Relaxed structures: Fd-3m CoCr2O4(100) on P4/nmm TmOI(001)

2 cells of CoCr2O4(100) on 5 of TmOI(001), with [010] along [120]; the film is strained by +3.8% and +3.8% in the plane and −4.7% along its normal. The learned potential PET-MAD placed the film on the substrate, for up to three pairs of terminations. DFT then relaxed up to 6 Å on each side of the interface, with the rest of the substrate held and the rest of the film rigid, and the same atoms of each slab alone.

The interface (18 Co, 36 Cr, 20 I, 92 O and 20 Tm atoms), relaxed in r2SCAN+rVV10:
186
Lattice="3.8527 7.7054 0 -7.7054 3.8527 0 0 0 50.4" pbc="T T F"
I -5.78 3.851 7.154
I -1.927 3.851 7.154
I 1.925 3.851 7.154
I -1.927 7.704 7.154
I 1.925 7.704 7.154
Tm 0.001 1.924 9.074
Tm -3.852 5.777 9.074
Tm 0.001 5.777 9.074
Tm -3.852 9.63 9.074
Tm 0.001 9.63 9.074
O -1.926 1.925 10.189
O -7.704 3.851 10.189
O -3.851 3.851 10.189
O 0.001 3.851 10.189
O -5.778 5.777 10.189
O -1.926 5.777 10.189
O 1.927 5.778 10.189
O -3.851 7.704 10.189
O 0.001 7.704 10.189
O -1.926 9.63 10.189
Tm -5.779 3.853 11.301
Tm -1.926 3.853 11.301
Tm 1.926 3.853 11.301
Tm -1.926 7.705 11.301
Tm 1.926 7.705 11.301
I -3.853 1.926 13.194
I 0 1.926 13.194
I -3.853 5.779 13.194
I 0 5.779 13.194
I -3.853 9.632 13.194
I -5.779 3.853 16.431
I -1.926 3.853 16.431
I 1.926 3.853 16.431
I -1.926 7.705 16.431
I 1.926 7.705 16.431
Tm -3.853 1.933 18.343
Tm -0.003 1.949 18.338
Tm -3.847 5.786 18.336
Tm -3.856 9.656 18.33
Tm -0.002 5.798 18.352
O -0.002 0.022 19.395
O -1.928 1.94 19.406
O -3.852 3.86 19.398
O -0.003 3.874 19.417
O -5.782 5.793 19.379
O -1.922 5.793 19.417
O 1.925 5.8 19.405
O -3.851 7.724 19.361
O 0 7.721 19.429
O -1.926 9.651 19.391
Tm -5.761 7.715 20.449
Tm -5.784 3.873 20.457
Tm -1.935 3.858 20.466
Tm -1.95 7.735 20.458
Tm 1.94 7.721 20.471
I -3.887 5.86 22.272
I -3.813 9.639 22.323
I -3.84 1.984 22.395
I -0.011 1.955 22.374
I 0.043 5.823 22.451
O -5.993 3.851 24.962
O -2.895 4.645 24.973
O 2.46 7.123 25.042
O -1.074 7.536 25.268
Cr -4.336 3.79 25.428
Cr 0.741 7.104 25.369
Co -1.777 5.735 25.915
Co -3.678 11.251 25.956
Cr -1.313 8.619 26.937
O -4.109 2.751 26.965
O -3.167 9.542 27.025
O -0.374 1.321 27.071
Cr -2.228 2.058 27.074
Cr 0.67 3.065 27.132
O -1.202 3.832 27.055
O 1.631 4.738 27.093
O -5.246 6.17 27.138
O 0.649 8.009 27.086
O -2.475 7.034 27.189
Cr -4.293 7.849 27.157
Co -4.693 4.548 27.994
Co 1.146 6.33 28.056
Cr -0.328 1.093 29.027
O -2.085 2.133 28.976
O 0.43 2.976 29.023
Cr -1.308 4.022 29.01
O -4.02 7.943 29.045
O -1.475 8.75 28.966
Cr -3.191 9.79 28.998
O -6.285 3.941 29.061
O -3.054 5.007 29.076
O -0.531 5.87 29.071
Cr -2.284 6.885 29.065
O 2.757 6.946 29.07
Co -5.641 7.363 30.044
Co 0.122 9.286 30.003
O -0.299 0.925 30.997
Cr -6.112 3.992 31.03
O -1.326 4.168 30.997
Cr -3.221 4.955 31.029
Cr -0.332 5.918 31.03
O -2.225 6.704 30.997
Cr 2.558 6.882 31.029
O -3.253 9.947 30.997
O -4.216 3.206 31.062
O 1.563 5.132 31.062
O -5.114 5.741 31.062
O 0.665 7.668 31.062
Co -0.813 2.547 32.019
Co -2.739 8.326 32.019
O -2.435 2.033 33.04
Cr -4.183 3.028 33.008
O 0.808 3.061 33.04
O -5.933 4.024 32.976
O -3.398 4.923 32.976
Cr 1.596 4.955 33.008
Cr -5.147 5.917 33.008
O -0.154 5.951 32.976
O 2.381 6.85 32.976
O -4.361 7.812 33.04
Cr 0.632 7.844 33.008
O -1.118 8.84 33.04
Co -1.777 5.437 33.997
Co -3.703 11.216 33.997
O -0.363 1.279 35.019
Cr -2.259 2.066 34.986
O -4.151 2.851 34.954
Cr 0.631 3.029 34.986
O -1.262 3.815 35.018
O 1.628 4.778 34.954
O -5.179 6.095 34.954
O -2.29 7.058 35.019
Cr -4.185 7.845 34.986
O 0.6 8.021 34.954
Cr -1.295 8.808 34.986
O -3.188 9.594 35.018
Co -4.666 4.473 35.975
Co 1.113 6.399 35.975
O -2.08 2.098 36.933
O 0.455 2.997 36.932
O -4.007 7.877 36.933
O -1.472 8.776 36.932
Cr -0.331 1.102 36.965
O -6.288 3.959 36.996
Cr -1.295 3.991 36.964
O -3.044 4.988 36.996
O -0.508 5.885 36.996
Cr -2.257 6.881 36.965
O 2.735 6.914 36.996
Cr -3.221 9.77 36.964
Co -5.627 7.358 37.92
Co 0.152 9.285 37.92
O -0.276 0.933 38.92
O -4.228 3.198 38.935
Cr -6.1 3.983 38.948
O -1.352 4.162 38.918
O 1.551 5.125 38.935
O -5.104 5.742 38.942
Cr -0.321 5.909 38.948
O -2.202 6.712 38.92
O 0.675 7.668 38.942
O -3.279 9.941 38.918
Cr -3.221 4.967 38.959
Cr 2.558 6.894 38.959
Co -0.893 2.527 39.933
Co -2.819 8.306 39.933
Cr -4.125 2.993 40.849
Cr 1.655 4.919 40.849
O -5.845 4.048 40.893
O -3.426 4.898 40.93
Cr -5.18 5.945 40.864
O -0.066 5.975 40.893
O 2.353 6.825 40.93
Cr 0.599 7.871 40.864
O -2.519 1.939 40.969
O -4.445 7.718 40.969
O 0.789 3.112 41.087
O -1.137 8.891 41.087
Co -1.737 5.443 42.08
Co -3.663 11.222 42.08
Cr -0.343 2.659 42.752
Cr -2.27 8.438 42.752
O -1.45 3.908 43.068
O -3.376 9.688 43.068
O 0.33 1.154 43.184
O -1.596 6.933 43.184

The strained slab of Fd-3m CoCr2O4(100) alone (18 Co, 36 Cr and 72 O atoms), relaxed in r2SCAN+rVV10:
126
Lattice="3.8527 7.7054 0 -7.7054 3.8527 0 0 0 32" pbc="T T F"
O -3.183 5.158 7.016
O -6.001 3.816 7.057
O 2.42 7.103 7.123
O -0.997 7.99 7.191
Co -2.056 6.469 7.367
Cr -4.367 3.973 7.509
Cr 0.729 7.247 7.468
Co -3.704 11.24 8.027
O -4.056 2.854 9.004
Cr -1.302 8.773 9.023
O -0.365 1.272 9.146
O -3.176 9.594 9.099
Cr -2.203 2.058 9.174
Cr 0.677 3.035 9.21
O -1.182 3.699 9.153
O 1.634 4.716 9.183
O -5.215 6.168 9.196
O -2.415 7.132 9.177
Cr -4.281 7.861 9.213
O 0.595 8.028 9.199
Co -4.664 4.569 10.091
Co 1.14 6.319 10.109
O -1.462 8.78 11.023
Cr -0.313 1.083 11.098
O -2.07 2.118 11.07
O 0.453 2.954 11.1
O -6.27 3.942 11.126
Cr -1.289 4.008 11.068
O -3.023 5.022 11.133
O -0.512 5.865 11.131
Cr -2.241 6.885 11.085
O 2.76 6.941 11.132
O -3.987 7.937 11.096
Cr -3.191 9.797 11.068
Co -5.618 7.37 12.095
Co 0.137 9.289 12.074
O -0.283 0.933 13.056
O -4.2 3.213 13.12
Cr -6.096 3.999 13.088
O -1.31 4.176 13.056
Cr -3.205 4.963 13.088
O 1.579 5.14 13.12
O -5.098 5.749 13.12
Cr -0.317 5.926 13.088
O -2.209 6.712 13.056
Cr 2.574 6.889 13.088
O 0.681 7.675 13.12
O -3.237 9.955 13.056
Co -0.797 2.554 14.077
Co -2.724 8.333 14.077
O -5.917 4.032 15.034
O -3.382 4.931 15.034
O -0.138 5.958 15.034
O 2.397 6.857 15.034
O -2.419 2.04 15.098
Cr -4.167 3.036 15.067
O 0.824 3.069 15.098
Cr 1.612 4.962 15.067
Cr -5.131 5.925 15.066
O -4.345 7.819 15.098
Cr 0.648 7.851 15.066
O -1.102 8.848 15.098
Co -1.761 5.445 16.055
Co -3.687 11.224 16.055
Cr -2.243 2.073 17.045
O -4.136 2.859 17.012
Cr 0.647 3.037 17.044
O 1.644 4.785 17.012
O -5.163 6.102 17.012
Cr -4.169 7.852 17.045
O 0.616 8.028 17.012
Cr -1.279 8.816 17.044
O -0.347 1.287 17.077
O -1.246 3.822 17.076
O -2.274 7.066 17.077
O -3.172 9.601 17.076
Co -4.65 4.481 18.034
Co 1.129 6.407 18.034
Cr -0.315 1.109 19.023
O -2.065 2.105 18.991
O 0.471 3.005 18.99
Cr -1.279 3.998 19.023
Cr -2.241 6.888 19.023
O -3.991 7.884 18.991
O -1.456 8.784 18.99
Cr -3.205 9.777 19.023
O -6.272 3.966 19.054
O -3.028 4.995 19.055
O -0.493 5.893 19.054
O 2.751 6.922 19.055
Co -5.611 7.366 19.978
Co 0.168 9.292 19.978
O -0.26 0.941 20.979
O -4.212 3.206 20.993
Cr -6.084 3.99 21.006
O -1.337 4.169 20.976
Cr -3.205 4.975 21.017
O 1.567 5.132 20.993
O -5.088 5.749 21
Cr -0.305 5.917 21.006
O -2.186 6.72 20.979
Cr 2.574 6.901 21.017
O 0.691 7.676 21
O -3.263 9.948 20.976
Co -0.877 2.534 21.991
Co -2.803 8.313 21.991
Cr -4.109 3 22.907
Cr 1.67 4.926 22.907
Cr -5.164 5.952 22.923
Cr 0.615 7.879 22.923
O -2.503 1.947 23.027
O -5.829 4.056 22.951
O -3.411 4.906 22.988
O -0.05 5.982 22.951
O 2.369 6.832 22.988
O -4.429 7.726 23.027
O 0.805 3.119 23.145
O -1.121 8.898 23.145
Co -1.721 5.45 24.139
Co -3.647 11.229 24.139
Cr -0.327 2.667 24.811
Cr -2.254 8.446 24.811
O -1.434 3.916 25.127
O -3.36 9.695 25.127
O 0.346 1.162 25.242
O -1.58 6.941 25.242

The strained slab of Fd-3m CoCr2O4(100) alone (18 Co, 36 Cr and 72 O atoms), relaxed in r2SCAN+rVV10:
126
Lattice="3.8527 7.7054 0 -7.7054 3.8527 0 0 0 32" pbc="T T F"
O -5.745 5.796 7.027
O 0.035 7.722 7.027
O -3.131 3.924 7.155
O 2.649 5.85 7.155
Cr -4.793 4.383 7.428
Cr 0.986 6.308 7.428
Co 1.03 2.87 8.273
Co -0.896 8.649 8.273
O -0.762 2.72 9.032
Cr -2.53 3.809 8.973
O -2.688 8.499 9.032
Cr -4.456 9.588 8.973
Cr -1.53 0.849 9.149
O -3.276 1.903 9.116
O -1.821 5.635 9.127
Cr -3.456 6.629 9.149
O -5.203 7.682 9.116
O -3.748 11.414 9.127
O -4.299 4.796 9.211
O 1.481 6.722 9.211
Co -6.012 4.218 10.057
Co -0.232 6.144 10.057
O -1.62 1.088 11.029
Cr -3.486 1.88 11.045
Cr -0.601 2.841 11.04
O -2.443 3.594 11.008
O -3.546 6.867 11.029
Cr -5.412 7.659 11.045
Cr -2.528 8.62 11.04
O -4.37 9.373 11.009
O 0.421 4.563 11.074
O -6.452 5.906 11.062
O -0.673 7.833 11.062
O -1.506 10.342 11.074
Co -2.997 5.202 12.021
Co 2.783 7.128 12.021
Cr -5.419 2.831 13.035
O -0.444 2.913 13.003
Cr 0.36 4.758 13.035
Cr -6.382 5.721 13.034
O -5.581 7.568 13.002
Cr -0.603 7.648 13.034
O -2.37 8.692 13.003
O 0.198 9.494 13.002
O -7.185 3.876 13.067
O -4.618 4.679 13.067
O -1.406 5.802 13.067
O 1.161 6.605 13.067
Co -2.049 2.35 14.024
Co -3.975 8.129 14.024
O -1.487 0.744 15.045
O -5.5 2.993 14.981
Cr -7.347 3.796 15.013
O -2.61 3.956 15.045
Cr -4.457 4.758 15.013
O 0.279 4.92 14.981
O -6.302 5.561 14.981
Cr -1.568 5.722 15.013
O -3.413 6.523 15.045
Cr 1.322 6.684 15.013
O -0.523 7.487 14.981
O -4.536 9.735 15.045
Co 0.842 3.314 16.002
Co -1.084 9.093 16.002
Cr -1.566 0.905 16.991
O -3.332 1.95 17.024
O -0.765 2.752 17.023
Cr -2.53 3.795 16.991
O -4.296 4.839 16.959
O -1.728 5.641 16.959
Cr -3.493 6.684 16.991
O 1.483 6.765 16.959
O -5.259 7.729 17.024
O -2.692 8.531 17.023
Cr -4.456 9.574 16.991
O -3.655 11.421 16.959
Co -5.901 4.277 17.981
Co -0.122 6.203 17.981
O -1.647 1.067 18.938
O -2.449 3.635 18.937
O -3.574 6.846 18.938
O -4.375 9.414 18.937
Cr -3.494 1.869 18.97
O -5.34 2.671 19.001
Cr -0.605 2.831 18.969
O 0.439 4.597 19.001
O -6.463 5.883 19.001
Cr -5.42 7.648 18.97
O -0.684 7.809 19.001
Cr -2.531 8.611 18.969
Co -2.945 5.263 19.964
Co 2.834 7.189 19.964
Cr -5.434 2.845 20.948
O -0.424 2.888 20.921
O -4.64 4.733 20.87
Cr 0.345 4.772 20.948
O 1.139 6.659 20.87
O -5.593 7.564 20.911
O -2.351 8.667 20.921
O 0.186 9.49 20.911
Cr -6.408 5.712 20.954
Cr -0.629 7.639 20.954
O -7.151 3.869 21.073
O -1.372 5.795 21.073
Co -2 2.229 21.925
Co -3.926 8.008 21.925
Cr -4.344 4.825 22.735
Cr 1.435 6.752 22.735
O -5.348 3.088 22.873
O -2.631 3.88 22.875
O 0.431 5.014 22.873
O -4.557 9.659 22.875
O -6.236 5.605 22.981
O -3.377 6.431 22.968
O -0.457 7.532 22.981
O 2.402 8.357 22.968
Cr -7.317 3.827 23.134
Cr -1.538 5.754 23.134
Co 1.383 3.534 23.81
Co -0.543 9.313 23.81
Cr -2.436 3.654 24.791
Cr -4.363 9.433 24.791
O -1.475 5.112 24.914
O -3.401 10.891 24.914
O -3.424 2.307 25.241
O -5.351 8.086 25.241
